Relaxed structures: F-43m ZnTe(110) on Fm-3m BaF2(110)

1 cell of ZnTe(110) on 1 of BaF2(110), with [1-10] along [1-10]; the film is strained by +1.1% and +1.1% in the plane and −0.7% along its normal. The learned potential PET-MAD placed the film on the substrate, for up to three pairs of terminations. DFT then relaxed up to 6 Å on each side of the interface, with the rest of the substrate held and the rest of the film rigid, and the same atoms of each slab alone.

The interface (9 Ba, 18 F, 9 Te and 9 Zn atoms), relaxed in r2SCAN+rVV10:
45
Lattice="4.3524 0 0 0 6.1552 0 0 0 50.4" pbc="T T F"
F 2.176 1.424 6.829
F 2.177 4.73 6.818
Ba 4.351 0 6.906
Ba 2.174 3.079 8.884
F 0 1.529 8.963
F 4.351 4.629 8.962
F 2.175 1.545 11.125
F 2.177 4.61 11.125
Ba 4.351 0.001 11.158
F 0 1.539 13.324
Ba 2.176 3.078 13.324
F 0 4.616 13.324
Ba 0 0 15.5
F 2.176 1.539 15.5
F 2.176 4.616 15.5
F 0 1.539 17.676
Ba 2.176 3.078 17.676
F 0 4.616 17.676
Ba 0.001 0 19.854
F 2.177 1.543 19.871
F 2.177 4.601 19.865
F 0.002 4.612 21.983
F 0.002 1.546 22.065
Ba 2.178 3.1 22.084
F 2.179 4.918 23.848
Ba 0.002 0.002 24.137
F 2.179 1.514 24.532
Te 0.003 3.472 26.328
Zn 2.179 2.131 26.489
Te 2.179 0.303 28.397
Zn 0.003 4.933 28.485
Zn 2.18 1.86 30.554
Te 0.004 3.378 30.598
Te 2.182 0.317 32.707
Zn 0.006 4.951 32.707
Zn 2.182 1.874 34.844
Te 0.005 3.395 34.844
Te 2.182 0.317 36.981
Zn 0.006 4.951 36.981
Zn 2.182 1.885 39.092
Te 0.005 3.41 39.129
Te 2.178 0.311 41.225
Zn 0.004 4.94 41.316
Zn 2.175 2.339 42.832
Te 0 3.545 43.547

The strained slab of F-43m ZnTe(110) alone (9 Te and 9 Zn atoms), relaxed in r2SCAN+rVV10:
18
Lattice="4.3524 0 0 0 6.1552 0 0 0 30.72" pbc="T T F"
Te 0.011 3.563 6.657
Zn 2.185 2.36 7.374
Zn 0.012 4.958 8.889
Te 2.187 0.328 8.98
Zn 2.187 1.901 11.113
Te 0.009 3.426 11.075
Te 2.188 0.332 13.223
Zn 0.012 4.965 13.223
Zn 2.189 1.888 15.36
Te 0.012 3.409 15.36
Te 2.188 0.332 17.497
Zn 0.012 4.965 17.497
Zn 2.188 1.899 19.608
Te 0.011 3.424 19.645
Te 2.184 0.325 21.741
Zn 0.01 4.955 21.832
Zn 2.181 2.353 23.348
Te 0.006 3.559 24.063
